Relaxed structures from a DFT study of Si(CH3)2(OC(CF3)(CHC(CF3)(O))) adsorbed on Ru(0001)

They can include metastable forms and reference structures, such as a clean host or a free molecule. Learned potentials proposed many of the starting structures, and made any amorphous part.

A slab (C7F6H7O2Ru100Si), relaxed in rev-vdW-DF2 with the first 50 atoms held:
123
Lattice="13.5531 0 0 -6.7765 11.7373 0 0 0 25" pbc="T T F"
Ru 0 1.565 6
Ru 2.711 1.565 6
Ru 5.421 1.565 6
Ru 8.132 1.565 6
Ru 10.842 1.565 6
Ru -1.355 3.912 6
Ru 1.355 3.912 6
Ru 4.066 3.912 6
Ru 6.777 3.912 6
Ru 9.487 3.912 6
Ru -2.711 6.26 6
Ru 0 6.26 6
Ru 2.711 6.26 6
Ru 5.421 6.26 6
Ru 8.132 6.26 6
Ru -4.066 8.607 6
Ru -1.355 8.607 6
Ru 1.355 8.607 6
Ru 4.066 8.607 6
Ru 6.776 8.607 6
Ru -5.421 10.955 6
Ru -2.711 10.955 6
Ru 0 10.955 6
Ru 2.711 10.955 6
Ru 5.421 10.955 6
Ru 1.355 0.782 8.138
Ru 4.066 0.782 8.138
Ru 6.777 0.782 8.138
Ru 9.487 0.782 8.138
Ru 12.198 0.782 8.138
Ru 0 3.13 8.138
Ru 2.711 3.13 8.138
Ru 5.421 3.13 8.138
Ru 8.132 3.13 8.138
Ru 10.843 3.13 8.138
Ru -1.355 5.477 8.138
Ru 1.355 5.477 8.138
Ru 4.066 5.477 8.138
Ru 6.777 5.477 8.138
Ru 9.487 5.477 8.138
Ru -2.711 7.825 8.138
Ru 0 7.825 8.138
Ru 2.711 7.825 8.138
Ru 5.421 7.825 8.138
Ru 8.132 7.825 8.138
Ru -4.066 10.172 8.138
Ru -1.355 10.172 8.138
Ru 1.355 10.172 8.138
Ru 4.066 10.172 8.138
Ru 6.777 10.172 8.138
Ru 4.081 3.92 10.241
Ru -2.696 10.954 10.245
Ru -0.006 1.574 10.276
Ru 2.715 1.561 10.271
Ru 5.407 1.564 10.288
Ru 8.123 1.564 10.284
Ru 10.834 1.568 10.272
Ru -1.36 3.916 10.285
Ru 1.35 3.919 10.275
Ru 6.78 3.918 10.282
Ru 9.484 3.91 10.279
Ru -2.708 6.258 10.28
Ru -0.002 6.26 10.275
Ru 2.707 6.261 10.273
Ru 5.421 6.269 10.28
Ru 8.125 6.252 10.283
Ru -4.073 8.601 10.269
Ru -1.357 8.606 10.27
Ru 1.357 8.61 10.272
Ru 4.063 8.608 10.274
Ru 6.768 8.614 10.286
Ru -5.416 10.944 10.257
Ru 5.421 10.949 10.291
Ru 0.002 10.958 10.274
Ru 2.709 10.954 10.275
Ru 1.32 0.743 12.324
Ru 6.787 0.782 12.344
Ru 9.478 0.779 12.342
Ru 12.134 0.788 12.316
Ru 5.415 3.148 12.338
Ru 8.129 3.134 12.339
Ru 10.808 3.137 12.335
Ru 2.696 3.169 12.305
Ru -1.366 5.495 12.339
Ru 1.35 5.516 12.341
Ru 4.073 5.49 12.332
Ru 6.767 5.477 12.343
Ru 9.485 5.477 12.341
Ru -2.698 7.806 12.333
Ru -0.002 7.833 12.339
Ru 2.703 7.822 12.34
Ru 5.407 7.828 12.341
Ru 8.128 7.788 12.334
Ru -1.321 10.144 12.324
Ru 1.362 10.169 12.336
Ru 4.057 10.172 12.342
Ru 0 3.147 12.414
Ru -4.031 10.129 12.369
Ru 6.783 10.208 12.388
Ru 4.04 0.814 12.45
O -5.82 11.305 14.114
H -0.781 2.791 14.237
C -4.656 10.588 14.348
C -3.346 11.247 14.412
C 3.655 0.943 14.597
Si 1.928 3.129 14.565
H -2.551 10.597 14.79
C 0.074 2.898 14.983
F 5.993 0.524 15.093
O 2.596 1.66 15.122
F 7.682 8.641 15.083
F 5.261 2.588 15.269
C 4.9 1.281 15.419
C -4.864 9.503 15.402
H 0.019 1.937 15.521
H 1.962 5.422 15.521
H -0.256 3.729 15.624
H 3.58 4.68 15.623
F -3.749 8.757 15.597
C 2.504 4.486 15.733
F -5.196 10.058 16.593
F 4.688 1.088 16.741
H 2.301 4.191 16.776

A slab (C7F6H7O2Ru100Si), relaxed in rev-vdW-DF2 with the first 50 atoms held:
123
Lattice="13.5531 0 0 -6.7765 11.7373 0 0 0 25" pbc="T T F"
Ru 0 1.565 6
Ru 2.711 1.565 6
Ru 5.421 1.565 6
Ru 8.132 1.565 6
Ru 10.842 1.565 6
Ru -1.355 3.912 6
Ru 1.355 3.912 6
Ru 4.066 3.912 6
Ru 6.777 3.912 6
Ru 9.487 3.912 6
Ru -2.711 6.26 6
Ru 0 6.26 6
Ru 2.711 6.26 6
Ru 5.421 6.26 6
Ru 8.132 6.26 6
Ru -4.066 8.607 6
Ru -1.355 8.607 6
Ru 1.355 8.607 6
Ru 4.066 8.607 6
Ru 6.776 8.607 6
Ru -5.421 10.955 6
Ru -2.711 10.955 6
Ru 0 10.955 6
Ru 2.711 10.955 6
Ru 5.421 10.955 6
Ru 1.355 0.782 8.138
Ru 4.066 0.782 8.138
Ru 6.777 0.782 8.138
Ru 9.487 0.782 8.138
Ru 12.198 0.782 8.138
Ru 0 3.13 8.138
Ru 2.711 3.13 8.138
Ru 5.421 3.13 8.138
Ru 8.132 3.13 8.138
Ru 10.843 3.13 8.138
Ru -1.355 5.477 8.138
Ru 1.355 5.477 8.138
Ru 4.066 5.477 8.138
Ru 6.777 5.477 8.138
Ru 9.487 5.477 8.138
Ru -2.711 7.825 8.138
Ru 0 7.825 8.138
Ru 2.711 7.825 8.138
Ru 5.421 7.825 8.138
Ru 8.132 7.825 8.138
Ru -4.066 10.172 8.138
Ru -1.355 10.172 8.138
Ru 1.355 10.172 8.138
Ru 4.066 10.172 8.138
Ru 6.777 10.172 8.138
Ru 8.128 1.552 10.242
Ru -1.359 8.599 10.249
Ru -0.003 1.566 10.271
Ru 2.704 1.576 10.272
Ru 5.412 1.575 10.267
Ru 10.839 1.564 10.279
Ru -1.346 3.914 10.281
Ru 1.357 3.912 10.28
Ru 4.08 3.908 10.29
Ru 6.76 3.922 10.253
Ru 9.504 3.919 10.256
Ru -2.716 6.258 10.289
Ru -0.003 6.259 10.285
Ru 2.708 6.259 10.286
Ru 5.408 6.259 10.275
Ru 8.13 6.259 10.275
Ru -4.062 8.608 10.274
Ru 1.352 8.606 10.289
Ru 4.066 8.611 10.27
Ru 6.774 8.61 10.272
Ru -0.007 10.933 10.283
Ru -5.427 10.956 10.271
Ru -2.717 10.959 10.264
Ru 2.715 10.95 10.286
Ru 5.419 10.953 10.278
Ru 1.342 0.778 12.332
Ru 4.009 0.776 12.321
Ru 6.781 0.795 12.318
Ru 9.527 0.799 12.32
Ru 12.197 0.786 12.34
Ru 0.009 3.128 12.342
Ru 2.696 3.141 12.341
Ru 8.171 3.118 12.296
Ru 10.873 3.114 12.338
Ru -1.355 5.483 12.339
Ru 1.349 5.484 12.345
Ru 4.052 5.49 12.338
Ru -2.709 7.844 12.342
Ru -0.01 7.803 12.339
Ru 2.727 7.803 12.336
Ru 5.416 7.835 12.337
Ru 8.133 7.873 12.329
Ru -4.068 10.169 12.335
Ru 4.098 10.166 12.339
Ru 6.78 10.178 12.34
Ru 6.816 5.52 12.355
Ru 9.436 5.484 12.392
Ru -1.378 10.165 12.372
Ru 1.367 10.165 12.403
Ru 5.419 3.097 12.557
O 8.032 5.124 14.081
C 7.858 3.727 14.294
H 2.088 10.214 14.281
O 6.5 0.987 14.483
C 5.735 2.173 14.529
C 6.402 3.448 14.497
Si -0.544 10.919 14.49
H 5.872 4.257 15.017
C 1.23 10.424 14.996
F 3.686 1.085 15.124
F 10.08 3.687 15.194
C 8.795 3.293 15.418
C 4.562 2.071 15.489
F 8.819 1.949 15.596
F 3.854 3.216 15.577
H 1.157 9.501 15.59
H 1.639 11.241 15.61
H -2.621 10.609 15.893
C -1.548 10.422 15.999
H -1.401 9.335 16.11
F 8.423 3.841 16.606
F 4.988 1.761 16.741
H -1.174 10.922 16.906

A slab (C7F6H7O2Ru100Si), relaxed in rev-vdW-DF2 with the first 50 atoms held:
123
Lattice="13.5531 0 0 -6.7765 11.7373 0 0 0 25" pbc="T T F"
Ru 0 1.565 6
Ru 2.711 1.565 6
Ru 5.421 1.565 6
Ru 8.132 1.565 6
Ru 10.842 1.565 6
Ru -1.355 3.912 6
Ru 1.355 3.912 6
Ru 4.066 3.912 6
Ru 6.777 3.912 6
Ru 9.487 3.912 6
Ru -2.711 6.26 6
Ru 0 6.26 6
Ru 2.711 6.26 6
Ru 5.421 6.26 6
Ru 8.132 6.26 6
Ru -4.066 8.607 6
Ru -1.355 8.607 6
Ru 1.355 8.607 6
Ru 4.066 8.607 6
Ru 6.776 8.607 6
Ru -5.421 10.955 6
Ru -2.711 10.955 6
Ru 0 10.955 6
Ru 2.711 10.955 6
Ru 5.421 10.955 6
Ru 1.355 0.782 8.138
Ru 4.066 0.782 8.138
Ru 6.777 0.782 8.138
Ru 9.487 0.782 8.138
Ru 12.198 0.782 8.138
Ru 0 3.13 8.138
Ru 2.711 3.13 8.138
Ru 5.421 3.13 8.138
Ru 8.132 3.13 8.138
Ru 10.843 3.13 8.138
Ru -1.355 5.477 8.138
Ru 1.355 5.477 8.138
Ru 4.066 5.477 8.138
Ru 6.777 5.477 8.138
Ru 9.487 5.477 8.138
Ru -2.711 7.825 8.138
Ru 0 7.825 8.138
Ru 2.711 7.825 8.138
Ru 5.421 7.825 8.138
Ru 8.132 7.825 8.138
Ru -4.066 10.172 8.138
Ru -1.355 10.172 8.138
Ru 1.355 10.172 8.138
Ru 4.066 10.172 8.138
Ru 6.777 10.172 8.138
Ru 0.02 6.274 10.246
Ru 1.368 8.616 10.237
Ru -0.001 1.571 10.262
Ru 2.705 1.567 10.275
Ru 5.416 1.566 10.269
Ru 8.131 1.563 10.276
Ru 10.845 1.557 10.272
Ru -1.358 3.888 10.258
Ru 1.342 3.902 10.287
Ru 4.064 3.91 10.279
Ru 6.766 3.913 10.277
Ru 9.48 3.917 10.28
Ru -2.732 6.263 10.287
Ru 2.717 6.268 10.275
Ru 5.427 6.258 10.278
Ru 8.137 6.259 10.28
Ru -4.071 8.613 10.292
Ru -1.357 8.614 10.272
Ru 4.071 8.609 10.274
Ru 6.779 8.605 10.281
Ru -0.004 10.949 10.276
Ru -5.417 10.955 10.285
Ru -2.712 10.956 10.275
Ru 2.71 10.956 10.278
Ru 5.427 10.951 10.283
Ru 9.474 0.734 12.333
Ru 12.204 0.747 12.332
Ru 1.352 0.791 12.343
Ru 4.065 0.78 12.343
Ru 6.761 0.764 12.33
Ru 2.715 3.123 12.341
Ru 5.391 3.126 12.337
Ru 8.077 3.106 12.331
Ru -1.31 5.498 12.267
Ru 1.408 5.501 12.32
Ru 4.08 5.477 12.338
Ru 6.756 5.487 12.334
Ru 2.724 7.828 12.334
Ru 5.419 7.823 12.341
Ru 8.107 7.832 12.342
Ru -4.081 10.204 12.343
Ru -1.347 10.194 12.339
Ru 1.354 10.168 12.335
Ru 4.072 10.176 12.339
Ru 6.786 10.162 12.343
Ru 10.807 3.052 12.424
Ru -0.015 3.205 12.449
Ru 9.499 5.437 12.406
Ru 0.018 7.838 12.354
Ru -2.71 7.859 12.386
C -0.664 3.983 14.415
O 9.864 4.956 14.369
O -1.024 5.365 14.374
H -3.215 7.847 14.372
C 11.646 3.181 14.478
C 10.282 3.68 14.473
Si -0.651 7.091 14.528
H 11.767 2.197 14.939
F 8.012 3.025 14.877
C -2.355 7.707 15.097
F 9.557 1.538 15.349
C 9.307 2.87 15.325
F 1.474 4.375 15.419
C 0.294 3.721 15.569
H -2.236 8.689 15.58
F 0.562 2.403 15.702
H 1.518 6.933 15.766
H -2.777 6.971 15.801
C 0.518 7.336 15.971
H 0.616 8.42 16.14
F 9.313 3.304 16.602
F -0.234 4.144 16.756
H 0.119 6.868 16.884

A slab (C7F6H7O2Ru100Si), relaxed in rev-vdW-DF2 with the first 50 atoms held:
123
Lattice="13.5531 0 0 -6.7765 11.7373 0 0 0 25" pbc="T T F"
Ru 0 1.565 6
Ru 2.711 1.565 6
Ru 5.421 1.565 6
Ru 8.132 1.565 6
Ru 10.842 1.565 6
Ru -1.355 3.912 6
Ru 1.355 3.912 6
Ru 4.066 3.912 6
Ru 6.777 3.912 6
Ru 9.487 3.912 6
Ru -2.711 6.26 6
Ru 0 6.26 6
Ru 2.711 6.26 6
Ru 5.421 6.26 6
Ru 8.132 6.26 6
Ru -4.066 8.607 6
Ru -1.355 8.607 6
Ru 1.355 8.607 6
Ru 4.066 8.607 6
Ru 6.776 8.607 6
Ru -5.421 10.955 6
Ru -2.711 10.955 6
Ru 0 10.955 6
Ru 2.711 10.955 6
Ru 5.421 10.955 6
Ru 1.355 0.782 8.138
Ru 4.066 0.782 8.138
Ru 6.777 0.782 8.138
Ru 9.487 0.782 8.138
Ru 12.198 0.782 8.138
Ru 0 3.13 8.138
Ru 2.711 3.13 8.138
Ru 5.421 3.13 8.138
Ru 8.132 3.13 8.138
Ru 10.843 3.13 8.138
Ru -1.355 5.477 8.138
Ru 1.355 5.477 8.138
Ru 4.066 5.477 8.138
Ru 6.777 5.477 8.138
Ru 9.487 5.477 8.138
Ru -2.711 7.825 8.138
Ru 0 7.825 8.138
Ru 2.711 7.825 8.138
Ru 5.421 7.825 8.138
Ru 8.132 7.825 8.138
Ru -4.066 10.172 8.138
Ru -1.355 10.172 8.138
Ru 1.355 10.172 8.138
Ru 4.066 10.172 8.138
Ru 6.777 10.172 8.138
Ru 5.409 1.572 10.248
Ru 0.005 1.573 10.281
Ru 2.705 1.565 10.277
Ru 8.151 1.567 10.264
Ru 10.843 1.558 10.261
Ru -1.358 3.912 10.282
Ru 1.353 3.914 10.277
Ru 4.063 3.921 10.279
Ru 6.777 3.915 10.279
Ru 9.49 3.913 10.28
Ru -2.716 6.262 10.278
Ru 0 6.256 10.278
Ru 2.711 6.262 10.284
Ru 5.422 6.259 10.282
Ru 8.132 6.258 10.273
Ru -4.066 8.607 10.27
Ru -1.362 8.609 10.287
Ru 1.353 8.599 10.265
Ru 4.073 8.606 10.273
Ru 6.773 8.606 10.278
Ru -5.413 10.949 10.285
Ru -2.709 10.957 10.285
Ru -0.006 10.961 10.282
Ru 2.709 10.965 10.257
Ru 5.439 10.966 10.251
Ru 1.352 0.78 12.341
Ru 4.04 0.804 12.337
Ru 6.74 0.814 12.31
Ru 12.24 0.797 12.324
Ru 0.005 3.138 12.34
Ru 2.712 3.129 12.339
Ru 5.411 3.14 12.333
Ru 8.119 3.145 12.342
Ru 10.849 3.13 12.339
Ru -1.364 5.468 12.341
Ru 1.352 5.471 12.342
Ru 4.066 5.464 12.337
Ru 6.782 5.471 12.342
Ru 9.484 5.48 12.342
Ru -2.731 7.798 12.338
Ru -0.031 7.766 12.324
Ru 5.45 7.807 12.341
Ru 8.132 7.821 12.341
Ru 1.368 10.104 12.335
Ru -4.081 10.174 12.34
Ru 6.81 10.17 12.335
Ru 9.433 0.777 12.432
Ru 2.668 7.856 12.378
Ru -1.351 10.174 12.411
Ru 4.109 10.173 12.356
O 2.3 9.207 14.132
H -1.44 9.356 14.246
C 3.49 9.864 14.373
C 3.567 11.317 14.419
Si 6.433 0.115 14.575
C 9.201 0.487 14.57
H 4.524 11.698 14.791
F 4.641 7.843 15.009
C -1.095 10.143 14.994
F 10.705 2.319 15.093
O 1.275 11.643 15.085
F 8.548 2.683 15.274
C 9.512 1.729 15.408
C 4.365 9.13 15.383
H -0.301 9.6 15.534
H 4.509 1.305 15.588
F 5.556 9.747 15.576
H -1.979 10.284 15.634
H 5.968 2.326 15.651
C 5.596 1.3 15.771
F 3.745 9.052 16.583
F 9.577 1.43 16.727
H 5.774 0.976 16.81
